Relaxed crystal structures

ThTaB4 (Cmmm), relaxed in r2SCAN:
{"group": "Cmmm", "cell": {"a": 7.641, "b": 9.793, "c": 3.762}, "sites": [["Th", "4i", 0, 0.3007, 0], ["Ta", "4g", 0.1723, 0, 0], ["B", "4h", 0.3754, 0, 0.5], ["B", "4j", 0, 0.0907, 0.5], ["B", "8q", 0.2219, 0.1575, 0.5]]}

Th2TaVN6 (P21/c), relaxed in r2SCAN:
{"group": "P2_1/n", "cell": {"a": 5.582, "b": 5.613, "c": 7.88, "beta": 89.89}, "sites": [["Th", "4e", 0.9961, 0.038, 0.2495], ["Ta", "2b", 0.5, 0, 0], ["V", "2c", 0, 0.5, 0], ["N", "4e", 0.0773, 0.4833, 0.244], ["N", "4e", 0.7146, 0.2988, 0.0405], ["N", "4e", 0.7029, 0.2896, 0.4596]]}

Th2TaReN6 (P21/c), relaxed in r2SCAN:
{"group": "P2_1/c", "cell": {"a": 5.597, "b": 5.656, "c": 9.741, "beta": 125.02}, "sites": [["Th", "4e", 0.2469, 0.0419, 0.7501], ["Ta", "2a", 0, 0, 0], ["Re", "2d", 0.5, 0, 0.5], ["N", "4e", 0.1675, 0.1985, 0.4627], ["N", "4e", 0.2648, 0.706, 0.4621], ["N", "4e", 0.3249, 0.0153, 0.2528]]}

CsThTa2N5 (P4/mmm), relaxed in r2SCAN:
{"group": "P4/mmm", "cell": {"a": 4.058, "c": 8.048}, "sites": [["Cs", "1a", 0, 0, 0], ["Th", "1b", 0, 0, 0.5], ["Ta", "2h", 0.5, 0.5, 0.2409], ["N", "1c", 0.5, 0.5, 0], ["N", "4i", 0, 0.5, 0.3119]]}

KThTa2N5 (P4/mmm), relaxed in r2SCAN:
{"group": "P4/mmm", "cell": {"a": 3.986, "c": 8.032}, "sites": [["K", "1a", 0, 0, 0], ["Th", "1b", 0, 0, 0.5], ["Ta", "2h", 0.5, 0.5, 0.2384], ["N", "1c", 0.5, 0.5, 0], ["N", "4i", 0, 0.5, 0.3104]]}
